Relaxed structures: R-3m Bi2Se3(0001) on I4/mcm CsN3(110)

8 cells of Bi2Se3(0001) on 3 of CsN3(110), with [1-210] along [001]; the film is strained by −3.8% and −4.1% in the plane and +3.9% along its normal. The learned potential PET-MAD placed the film on the substrate, for up to three pairs of terminations. DFT then relaxed up to 6 Å on each side of the interface, with the rest of the substrate held and the rest of the film rigid, and the same atoms of each slab alone.

The interface (48 Bi, 24 Cs, 72 N and 72 Se atoms), relaxed in r2SCAN+rVV10:
216
Lattice="5.2296 6.0233 0 -13.021 6.0233 0 0 0 64" pbc="T T F"
Cs -11.704 7.504 7.521
Cs -5.62 7.504 7.521
Cs 0.463 7.504 7.521
N -5.225 4.484 8.312
N 0.859 4.484 8.312
N -6.079 10.507 8.312
N -5.22 4.497 9.488
N 0.864 4.497 9.488
N -6.074 10.521 9.488
N -0.735 0.884 9.65
N -1.727 1.513 9.648
N -2.72 2.141 9.646
N -7.672 6.908 9.65
N -1.589 6.908 9.65
N -8.665 7.536 9.648
N -2.581 7.536 9.648
N -9.658 8.165 9.646
N -3.574 8.165 9.646
N -5.214 4.51 10.666
N 0.869 4.51 10.666
N -6.068 10.533 10.666
Cs -8.255 4.522 11.814
Cs -2.171 4.522 11.814
Cs 3.912 4.522 11.814
Cs 1.304 1.509 11.994
Cs -5.633 7.532 11.994
Cs 0.45 7.532 11.994
N -1.734 1.506 13.04
N -8.672 7.529 13.04
N -2.588 7.529 13.04
N -1.734 1.506 14.224
N -4.309 3.741 14.224
N 1.774 3.741 14.224
N -5.203 4.518 14.224
N 0.88 4.518 14.224
N -6.097 5.294 14.224
N -0.014 5.294 14.224
N -8.672 7.529 14.224
N -2.588 7.529 14.224
N -5.163 9.765 14.224
N -6.057 10.541 14.224
N -6.951 11.317 14.224
N -1.734 1.506 15.407
N -8.672 7.529 15.407
N -2.588 7.529 15.407
Cs 1.307 1.506 16.52
Cs -8.245 4.518 16.52
Cs -2.161 4.518 16.52
Cs 3.922 4.518 16.52
Cs -5.63 7.529 16.52
Cs 0.453 7.529 16.52
N -5.203 4.518 17.634
N 0.88 4.518 17.634
N -6.057 10.541 17.634
N -0.841 0.73 18.817
N -1.734 1.506 18.817
N -2.628 2.282 18.817
N -5.203 4.518 18.817
N 0.88 4.518 18.817
N -7.778 6.753 18.817
N -1.694 6.753 18.817
N -8.672 7.529 18.817
N -2.588 7.529 18.817
N -9.566 8.305 18.817
N -3.482 8.305 18.817
N -6.057 10.541 18.817
N -5.203 4.518 20.001
N 0.88 4.518 20.001
N -6.057 10.541 20.001
Cs -8.249 4.522 21.041
Cs -2.163 4.518 21.012
Cs -9.091 10.541 21.038
Cs 0.453 7.524 21.246
Cs -11.709 7.532 21.297
Cs -5.632 7.534 21.296
N -1.735 1.51 22.344
N -8.67 7.534 22.378
N -2.586 7.528 22.357
N -4.257 3.902 23.3
N -0.077 5.112 23.308
N 1.946 3.912 23.411
N -5.258 4.518 23.357
N 0.935 4.513 23.362
N -6.258 5.137 23.41
N -5.031 9.953 23.4
N -6.05 10.543 23.397
N -7.069 11.132 23.391
N -1.738 1.505 23.525
N -2.555 7.586 23.536
N -8.657 7.556 23.558
N -1.741 1.502 24.701
N -8.643 7.577 24.733
N -2.524 7.638 24.711
Cs -2.184 4.559 25.335
Cs 3.947 4.547 25.566
Cs -8.269 4.574 25.573
Se -0.822 0.833 28.964
Se 1.792 3.845 28.97
Se -2.114 4.599 29.025
Se -6.017 5.351 28.966
Se -9.934 6.104 28.962
Se 0.505 7.604 28.961
Se -3.41 8.352 28.965
Se -7.315 9.113 28.961
Bi 1.351 1.582 30.608
Bi -2.56 2.321 30.62
Bi -6.46 3.085 30.587
Bi 3.979 4.592 30.604
Bi 0.076 5.357 30.627
Bi -3.855 6.107 30.642
Bi -7.76 6.85 30.604
Bi -5.136 9.867 30.602
Se -0.378 3.088 32.605
Se -4.291 3.841 32.604
Se -8.198 4.596 32.6
Se 2.24 6.098 32.614
Se -1.674 6.856 32.603
Se -5.59 7.612 32.607
Se -9.492 8.358 32.601
Se -6.877 11.373 32.602
Bi -0.818 0.829 34.617
Bi 1.797 3.84 34.617
Bi -2.112 4.593 34.617
Bi -6.021 5.346 34.617
Bi -9.93 6.099 34.617
Bi 0.503 7.605 34.617
Bi -3.406 8.358 34.617
Bi -7.315 9.111 34.617
Se 1.354 1.582 36.258
Se -2.555 2.335 36.258
Se -6.463 3.088 36.258
Se 3.969 4.593 36.258
Se 0.06 5.346 36.258
Se -3.849 6.099 36.258
Se -7.758 6.852 36.258
Se -5.143 9.864 36.258
Se -0.372 3.087 39.076
Se -4.281 3.84 39.076
Se -8.19 4.593 39.076
Se 2.243 6.099 39.076
Se -1.666 6.852 39.076
Se -5.575 7.605 39.076
Se -9.484 8.358 39.076
Se -6.869 11.37 39.076
Bi -0.812 0.828 40.714
Bi 1.802 3.84 40.714
Bi -2.107 4.593 40.714
Bi -6.016 5.346 40.714
Bi -9.925 6.099 40.714
Bi 0.508 7.604 40.714
Bi -3.401 8.357 40.714
Bi -7.31 9.11 40.714
Se 1.359 1.58 42.72
Se -2.55 2.333 42.72
Se -6.459 3.086 42.72
Se 3.973 4.592 42.72
Se 0.065 5.345 42.72
Se -3.844 6.098 42.72
Se -7.753 6.851 42.72
Se -5.138 9.862 42.72
Bi -0.378 3.087 44.728
Bi -4.286 3.84 44.728
Bi -8.195 4.593 44.728
Bi 2.237 6.099 44.728
Bi -1.672 6.852 44.728
Bi -5.581 7.605 44.728
Bi -9.489 8.358 44.728
Bi -6.875 11.37 44.728
Se -0.82 0.829 46.369
Se 1.795 3.841 46.369
Se -2.114 4.593 46.369
Se -6.023 5.346 46.369
Se -9.932 6.099 46.369
Se 0.5 7.605 46.369
Se -3.409 8.358 46.369
Se -7.317 9.111 46.369
Se 1.362 1.582 49.187
Se -2.547 2.335 49.187
Se -6.456 3.087 49.187
Se 3.977 4.593 49.187
Se 0.068 5.346 49.187
Se -3.841 6.099 49.187
Se -7.75 6.852 49.187
Se -5.135 9.864 49.187
Bi -0.372 3.087 50.825
Bi -4.281 3.84 50.825
Bi -8.19 4.593 50.825
Bi 2.242 6.099 50.825
Bi -1.666 6.852 50.825
Bi -5.575 7.604 50.825
Bi -9.484 8.357 50.825
Bi -6.87 11.369 50.825
Se -0.813 0.831 52.812
Se 1.801 3.843 52.812
Se -2.108 4.596 52.812
Se -6.016 5.349 52.812
Se -9.925 6.101 52.812
Se 0.507 7.607 52.812
Se -3.402 8.36 52.812
Se -7.311 9.113 52.812
Bi 1.357 1.589 54.814
Bi -2.552 2.342 54.814
Bi -6.461 3.095 54.814
Bi 3.972 4.601 54.814
Bi 0.063 5.354 54.814
Bi -3.846 6.106 54.814
Bi -7.755 6.859 54.814
Bi -5.14 9.871 54.814
Se -0.379 3.096 56.44
Se -4.288 3.849 56.44
Se -8.197 4.602 56.44
Se 2.236 6.107 56.44
Se -1.673 6.86 56.44
Se -5.582 7.613 56.44
Se -9.491 8.366 56.44
Se -6.877 11.378 56.44

The strained slab of R-3m Bi2Se3(0001) alone (48 Bi and 72 Se atoms), relaxed in r2SCAN+rVV10:
120
Lattice="5.2296 6.0233 0 -13.021 6.0233 0 0 0 40.96" pbc="T T F"
Se -0.812 0.835 6.76
Se 1.801 3.846 6.762
Se -2.111 4.597 6.762
Se -6.016 5.352 6.761
Se -9.923 6.104 6.762
Se 0.505 7.61 6.763
Se -3.402 8.362 6.759
Se -7.308 9.114 6.762
Bi 1.359 1.588 8.385
Bi -2.549 2.339 8.386
Bi -6.461 3.093 8.385
Bi 3.973 4.598 8.385
Bi 0.063 5.35 8.386
Bi -3.846 6.106 8.387
Bi -7.753 6.856 8.388
Bi -5.139 9.868 8.388
Se -0.378 3.093 10.387
Se -4.288 3.845 10.387
Se -8.199 4.598 10.389
Se 2.236 6.103 10.389
Se -1.673 6.855 10.387
Se -5.583 7.61 10.389
Se -9.491 8.363 10.388
Se -6.877 11.373 10.388
Bi -0.826 0.836 12.379
Bi 1.789 3.847 12.379
Bi -2.12 4.601 12.379
Bi -6.029 5.353 12.379
Bi -9.938 6.106 12.379
Bi 0.495 7.612 12.379
Bi -3.414 8.365 12.379
Bi -7.323 9.118 12.379
Se 1.346 1.589 14.02
Se -2.563 2.342 14.02
Se -6.472 3.095 14.02
Se 3.961 4.601 14.02
Se 0.052 5.354 14.02
Se -3.857 6.106 14.02
Se -7.766 6.859 14.02
Se -5.151 9.871 14.02
Se -0.38 3.095 16.838
Se -4.289 3.848 16.838
Se -8.198 4.601 16.838
Se 2.234 6.106 16.838
Se -1.675 6.859 16.838
Se -5.583 7.612 16.838
Se -9.492 8.365 16.838
Se -6.878 11.377 16.838
Bi -0.821 0.836 18.476
Bi 1.794 3.847 18.476
Bi -2.115 4.6 18.476
Bi -6.024 5.353 18.476
Bi -9.933 6.106 18.476
Bi 0.5 7.612 18.476
Bi -3.409 8.365 18.476
Bi -7.318 9.117 18.476
Se 1.35 1.587 20.482
Se -2.558 2.34 20.482
Se -6.468 3.093 20.482
Se 3.965 4.599 20.482
Se 0.056 5.352 20.482
Se -3.853 6.105 20.482
Se -7.762 6.858 20.482
Se -5.147 9.87 20.482
Bi -0.386 3.095 22.49
Bi -4.295 3.847 22.49
Bi -8.204 4.601 22.49
Bi 2.229 6.106 22.49
Bi -1.68 6.859 22.49
Bi -5.589 7.612 22.49
Bi -9.498 8.365 22.49
Bi -6.883 11.377 22.49
Se -0.829 0.836 24.131
Se 1.786 3.848 24.131
Se -2.123 4.601 24.131
Se -6.032 5.354 24.131
Se -9.941 6.106 24.131
Se 0.492 7.612 24.131
Se -3.417 8.365 24.131
Se -7.326 9.118 24.131
Se 1.354 1.589 26.949
Se -2.555 2.342 26.949
Se -6.464 3.095 26.949
Se 3.969 4.6 26.949
Se 0.06 5.354 26.949
Se -3.849 6.106 26.949
Se -7.758 6.859 26.949
Se -5.143 9.871 26.949
Bi -0.381 3.094 28.587
Bi -4.29 3.847 28.587
Bi -8.198 4.6 28.587
Bi 2.234 6.106 28.587
Bi -1.675 6.859 28.587
Bi -5.584 7.612 28.587
Bi -9.493 8.365 28.587
Bi -6.878 11.376 28.587
Se -0.822 0.838 30.574
Se 1.793 3.85 30.574
Se -2.116 4.603 30.574
Se -6.025 5.356 30.574
Se -9.934 6.109 30.574
Se 0.499 7.614 30.574
Se -3.41 8.367 30.574
Se -7.319 9.12 30.574
Bi 1.349 1.596 32.576
Bi -2.56 2.349 32.576
Bi -6.469 3.102 32.576
Bi 3.963 4.608 32.576
Bi 0.055 5.361 32.576
Bi -3.854 6.114 32.576
Bi -7.763 6.867 32.576
Bi -5.149 9.878 32.576
Se -0.388 3.103 34.201
Se -4.296 3.856 34.201
Se -8.205 4.609 34.201
Se 2.227 6.115 34.201
Se -1.682 6.867 34.201
Se -5.591 7.62 34.201
Se -9.5 8.373 34.201
Se -6.885 11.385 34.201
